Relaxed structures: Ca3SbBr3

In Ca3SbBr3, a fraction x of the Br atoms was replaced by Cl. Every composition used one cell of 7 atoms with 3 of these sites, and the atoms and the lattice relaxed.

Ca3SbBr3 (Pm-3m), relaxed in r2SCAN+D3(BJ):
{"group": "Pm-3m", "cell": {"a": 6.06}, "sites": [["Br", "3d", 0, 0, 0.5], ["Ca", "3c", 0, 0.5, 0.5], ["Sb", "1b", 0.5, 0.5, 0.5]]}

Ca3SbBr2Cl (P4/mmm), relaxed in PBEsol:
{"group": "P4/mmm", "cell": {"a": 5.952, "c": 6.045}, "sites": [["Br", "2f", 0, 0.5, 0], ["Ca", "1c", 0.5, 0.5, 0], ["Ca", "2e", 0, 0.5, 0.5], ["Cl", "1b", 0, 0, 0.5], ["Sb", "1d", 0.5, 0.5, 0.5]]}

Ca3SbBr2Cl (P4/mmm), relaxed in r2SCAN+D3(BJ):
{"group": "P4/mmm", "cell": {"a": 5.982, "c": 6.076}, "sites": [["Br", "2f", 0, 0.5, 0], ["Ca", "1c", 0.5, 0.5, 0], ["Ca", "2e", 0, 0.5, 0.5], ["Cl", "1b", 0, 0, 0.5], ["Sb", "1d", 0.5, 0.5, 0.5]]}

Ca3SbCl3 (Pm-3m), relaxed in r2SCAN:
{"group": "Pm-3m", "cell": {"a": 5.949}, "sites": [["Ca", "3c", 0, 0.5, 0.5], ["Cl", "3d", 0, 0, 0.5], ["Sb", "1b", 0.5, 0.5, 0.5]]}
